Relaxed surfaces of Nb5MoNiCuB6 (Cm)

Miller indices refer to the conventional cell with roughly a = 8.7 Å, b = 3.3 Å, c = 11.0 Å, beta = 90.0°. A slab's termination, or an adsorbate's site, needn't be the most stable one. Unless it was free, the lattice is the bulk crystal's, which may come from another functional.

A (001) slab (12 B, 2 Cu, 2 Mo, 10 Nb and 2 Ni atoms), relaxed in r2SCAN with the first 10 atoms held:
28
Lattice="3.2714 0 0 0 8.6575 0 0 0 25.7751" pbc="T T F"
B 1.636 0.723 11.765
Nb 0 2.481 11.798
B 0 5.052 11.765
Nb 1.636 6.81 11.798
Ni 1.636 4.308 12.915
Ni 0 8.637 12.915
Mo 1.636 1.814 14.031
B 0 3.54 14.046
Mo 0 6.142 14.031
B 1.636 7.869 14.046
Cu 0 0.002 7.489
B 1.636 0.794 8.617
Nb 1.636 6.712 8.589
Nb 0 2.511 8.663
B 0 5.105 8.739
B 1.636 1.755 10.176
Nb 1.636 4.282 10.16
B 0 6.105 10.222
Nb 0 8.608 10.164
Nb 0 0.003 15.608
B 0 2.527 15.606
Nb 1.636 4.335 15.6
B 1.636 6.833 15.564
B 1.636 7.842 17.049
Nb 1.636 1.783 17.125
B 0 3.497 17.178
Nb 0 6.227 17.206
Cu 1.636 4.296 18.294

A (001) slab (6 B, 1 Cu, 1 Mo, 5 Nb and 1 Ni atoms), relaxed in r2SCAN with the first 7 atoms held:
14
Lattice="3.2714 0 0 1.6357 4.3288 0 0 0 24.5997" pbc="T T F"
B 1.636 0.723 10.59
Nb 3.271 2.481 10.623
Ni 1.636 4.308 11.74
Mo 1.636 1.814 12.855
B 3.271 3.54 12.87
B 3.271 2.527 14.428
Nb 1.636 4.327 14.426
B 1.636 0.825 7.539
Nb 3.271 2.432 7.471
B 1.636 1.777 9.05
Nb 1.636 4.282 8.953
Nb 1.636 1.804 15.999
B 3.271 3.515 15.99
Cu 1.636 4.282 17.134

A (114) slab (36 B, 6 Cu, 6 Mo, 30 Nb and 6 Ni atoms), relaxed in r2SCAN with the first 28 atoms held:
84
Lattice="4.6275 0 0 0.0387 16.4425 0 0 0 26.1692" pbc="T T F"
Nb 0.043 6.532 11.483
B 4.576 8.937 11.489
B 3.351 14.468 11.716
Nb 1.203 10.969 11.841
B 4.462 2.388 11.987
Nb 4.665 16.439 12.036
Cu 1.161 4.132 12.061
B 2.484 5.884 12.142
Nb 2.324 8.26 12.078
Ni 3.49 12.373 12.08
Mo 1.157 13.774 12.32
B 3.608 10.271 12.424
Nb 2.276 1.735 12.64
B 2.403 15.776 12.635
Nb 3.514 4.257 13.529
B 3.419 6.662 13.535
B 2.194 12.193 13.762
Nb 0.047 8.693 13.888
B 3.305 0.113 14.033
Cu 0.004 1.857 14.107
Nb 1.167 5.985 14.125
Ni 2.334 10.098 14.127
Nb 3.508 14.164 14.082
B 1.327 3.609 14.188
Mo 4.628 11.499 14.367
B 2.452 7.995 14.471
B 1.246 13.501 14.681
Nb 1.159 15.902 14.686
Nb 2.289 11.142 7.455
B 2.289 13.454 7.505
B 1.06 2.459 7.787
Nb 3.514 15.512 7.819
Nb 2.289 4.507 7.994
B 2.231 6.925 7.995
Cu 3.484 8.695 7.989
B 0.126 10.504 8.025
Nb 4.596 12.808 8.033
Ni 1.093 0.443 8.052
B 1.309 14.788 8.175
Mo 3.391 1.848 8.327
B 0.086 3.846 8.466
Nb 4.582 6.286 8.549
Nb 1.209 8.808 9.351
B 1.073 11.226 9.445
B 4.473 0.295 9.702
Nb 2.345 13.243 9.823
B 0.984 4.651 9.912
Nb 1.159 2.259 10.049
Nb 3.457 10.551 10.015
Ni 4.658 14.67 10.025
Cu 2.319 6.395 10.05
B 3.652 8.15 10.089
Mo 2.319 16.037 10.272
B 0.123 12.562 10.378
B 3.516 1.606 10.594
Nb 3.435 4.009 10.568
Nb 2.355 1.983 15.614
B 2.276 4.39 15.598
B 1.052 9.907 15.79
Nb 3.526 6.439 15.961
Nb 0.01 3.717 16.139
Ni 1.159 7.814 16.141
Nb 2.376 11.872 16.138
B 2.171 14.29 16.089
Cu 3.507 16.03 16.115
B 0.173 1.333 16.256
Mo 3.491 9.239 16.361
B 1.301 5.714 16.492
B 0.122 11.213 16.713
Nb 4.613 13.621 16.822
Nb 1.237 16.136 17.616
B 1.067 2.132 17.694
Nb 2.387 4.192 17.982
B 4.498 7.641 18.092
Nb 1.229 9.607 18.105
B 1.084 11.924 18.148
Nb 3.508 1.459 18.189
Ni 0.073 5.554 18.176
Cu 2.336 13.726 18.18
B 3.586 15.486 18.167
Mo 2.302 7.029 18.269
B 0.073 3.485 18.422
B 3.524 8.999 18.643
Nb 3.532 11.329 18.703

A (310) slab (30 B, 5 Cu, 5 Mo, 25 Nb and 5 Ni atoms), relaxed in r2SCAN with the first 18 atoms held:
70
Lattice="6.5436 0 0 0.0288 10.9951 0 0 0 24.4602" pbc="T T F"
B 4.791 1.559 10.563
B 4.824 9.436 10.578
B 5.824 7.159 11.718
B 5.847 4.015 11.753
B 1.672 0.002 11.977
Nb 1.668 3.959 11.961
Nb 1.67 7.193 11.954
Nb 4.089 0.001 12.245
Cu 4.093 2.785 12.242
Nb 4.098 5.559 12.239
Ni 4.105 8.31 12.239
Nb 6.518 1.613 12.521
B 6.508 5.574 12.498
Mo 6.546 9.427 12.529
B 2.338 1.565 12.728
B 2.371 9.442 12.742
B 3.393 4.022 13.917
B 3.371 7.165 13.882
B 4.307 3.923 7.54
B 4.269 7.277 7.569
Nb 0.017 3.951 7.664
Nb 0.045 7.199 7.696
B 6.568 10.971 7.823
Cu 2.469 2.797 7.872
Nb 2.48 5.552 7.961
B 4.893 5.578 7.979
Ni 2.478 8.255 7.975
Nb 2.455 10.948 8.027
B 0.699 1.526 8.248
Nb 4.889 1.581 8.167
Mo 4.909 9.423 8.284
B 0.723 9.46 8.305
B 1.759 4.016 9.58
B 1.743 7.134 9.568
B 4.125 0.011 9.824
Nb 4.128 3.973 9.814
Nb 4.126 7.141 9.849
Nb 6.54 5.546 10.047
Cu 0.011 2.768 10.05
Ni 0.045 8.291 10.053
Nb 6.559 10.988 10.146
Nb 2.42 1.613 10.322
B 2.402 5.562 10.332
Mo 2.456 9.442 10.355
B 5.772 0.018 14.122
Nb 5.758 7.181 14.141
Nb 5.759 3.966 14.168
Nb 1.651 0.01 14.424
Cu 1.626 2.8 14.424
Nb 1.656 5.56 14.353
Ni 1.642 8.287 14.404
Mo 4.096 9.473 14.639
Nb 4.058 1.609 14.657
B 4.055 5.58 14.676
B 6.423 1.557 14.895
B 6.454 9.464 14.86
B 0.922 4.04 16.22
B 0.914 7.125 16.193
Nb 3.285 3.984 16.312
Nb 3.298 7.183 16.293
Nb 5.768 5.584 16.526
Ni 5.735 8.349 16.488
Nb 5.721 10.991 16.497
B 3.292 0.039 16.574
Cu 5.702 2.756 16.611
Mo 1.686 9.444 16.631
B 1.617 5.581 16.666
Nb 1.62 1.618 16.801
B 3.912 9.411 16.899
B 3.874 1.665 16.95

A (201) slab (18 B, 3 Cu, 3 Mo, 15 Nb and 3 Ni atoms), relaxed in r2SCAN with the first 14 atoms held:
42
Lattice="3.2714 0 0 1.6357 11.8006 0 0 0 25.9475" pbc="T T F"
Nb 1.636 2.877 11.423
Cu 3.271 7.642 11.508
Mo 3.271 0.555 11.612
Nb 3.271 5.06 12.522
B 1.636 6.783 12.697
Nb 1.636 9.391 12.769
B 3.271 11.149 12.848
B 1.636 1.168 13.226
Ni 3.271 2.5 13.531
B 1.636 3.842 13.807
B 1.636 5.696 14.194
Nb 3.271 7.46 14.279
B 3.271 10.061 14.352
Nb 3.271 0.004 14.524
Nb 3.271 1.152 7.471
Cu 1.636 6.003 7.556
Mo 3.271 10.894 7.74
Nb 1.636 3.409 8.492
B 3.271 5.165 8.636
Nb 3.271 7.865 8.709
B 1.636 9.607 8.846
B 1.636 11.402 9.29
Ni 1.636 0.939 9.549
B 3.271 2.247 9.777
B 3.271 4.1 10.121
Nb 1.636 5.894 10.22
B 1.636 8.468 10.281
Nb 3.271 10.225 10.528
Nb 3.271 4.43 15.466
Cu 1.636 9.223 15.534
Mo 1.636 2.134 15.667
Nb 1.636 6.67 16.61
B 3.271 8.456 16.691
B 3.271 0.932 16.819
Nb 3.271 10.956 16.814
B 3.271 2.734 17.301
Ni 1.636 4.13 17.546
B 3.271 5.488 17.672
B 3.271 7.361 18.114
Nb 1.636 9.009 18.283
B 1.636 11.664 18.257
Nb 1.636 1.468 18.441
